Relaxed point defects in Ca4Al6O12Te (I-43m)

Each is one defect in a periodic cell, named by the atoms that it adds and removes. Nearby atoms may have rearranged, and its site needn't be the most stable one. Unless it was free, the lattice is the bulk crystal's, which may come from another functional.

One Al vacancy (Al23Ca16O48Te4, net moment 1 μB), relaxed in r2SCAN:
91
Lattice="-9.161 -9.161 0 -9.161 0 9.161 18.322 18.322 -18.322" pbc="T T T"
Te 9.11 9.245 -18.184
Ca 10.962 11.173 -16.43
Ca 16.385 16.565 -16.417
O 10.492 10.543 -14.296
O 7.67 7.737 -14.166
Al 9.124 11.489 -13.77
Al 6.783 9.179 -13.734
Te 4.601 4.623 -13.582
O 7.673 10.619 -13.297
O 9.757 12.341 -12.388
O 5.921 8.861 -12.236
Ca 6.414 6.586 -11.889
Al 9.195 13.71 -11.468
Al 4.435 9.39 -11.421
Ca 7.216 10.948 -11.048
Ca 1.763 7.391 -10.875
O 1.407 5.139 -10.556
O 3.972 7.948 -10.516
O 4.908 10.849 -10.514
O 7.884 13.055 -10.52
O 5.923 5.987 -9.739
Al 2.305 4.598 -9.156
Al 4.567 6.956 -9.19
Al 7.051 13.755 -9.157
Al 4.721 11.72 -9.002
O 3.175 6.035 -8.645
O 6.227 12.361 -8.448
O 1.407 4.063 -7.753
O -1.284 5.294 -7.791
O 5.137 7.869 -7.812
O 4.005 10.716 -7.765
Ca 1.76 1.808 -7.441
Al 4.531 9.25 -6.914
Al 0.028 4.641 -6.844
Ca 2.738 6.459 -6.432
Ca -2.723 2.776 -6.22
O 3.169 8.652 -5.984
O 5.899 9.754 -5.963
O -0.556 3.277 -5.929
O 0.583 6.012 -5.923
O 1.245 1.268 -5.323
O -1.503 -1.415 -5.053
Al -2.384 0.013 -4.574
Al -0.01 2.246 -4.611
Al 2.252 9.171 -4.575
Al -0.042 6.861 -4.536
O -1.496 1.438 -4.099
O 1.332 7.799 -4.011
O -3.253 -0.563 -3.178
O -5.989 0.529 -3.169
O 0.487 3.043 -3.153
O -0.652 5.913 -3.204
Ca -6.414 2.72 -2.716
Ca -6.452 -5.933 -2.41
Al 0.001 4.532 -2.324
Al -4.63 -0.065 -2.234
Ca -1.808 1.841 -1.855
Ca 1.8 7.17 -1.875
O 1.553 5.046 -1.776
O -5.157 -1.529 -1.382
O -4.035 1.322 -1.339
O -1.371 4 -1.345
O -5.994 3.154 -0.501
O -5.382 -5.171 -0.403
Al -4.435 -2.53 -0.146
Te -0.051 9.108 -0.128
Al -4.6 2.233 0.042
Al -2.316 4.591 0.003
O -5.381 -3.958 0.419
O -3.244 3.202 0.59
O -1.366 5.175 1.35
O -4.242 -1.655 1.364
O -5.194 1.238 1.367
O -7.598 -5.022 1.799
Ca -10.961 -1.827 1.861
Al -9.154 -4.51 2.334
Al -4.722 -0.199 2.273
Ca -6.45 -3.198 2.425
Ca -2.745 2.613 2.74
O -3.238 0.337 3.088
O -9.808 -5.887 3.218
O -8.681 -3.01 3.152
O -6.038 -0.744 3.264
Te -4.568 4.562 4.436
Al -9.175 -2.221 4.616
Al -6.931 0.012 4.584
O -7.919 -1.244 5.326
O -9.719 -3.256 5.931
O -6.047 0.764 5.912
Ca -11.884 -2.752 6.226
O -12.096 -3.176 8.452
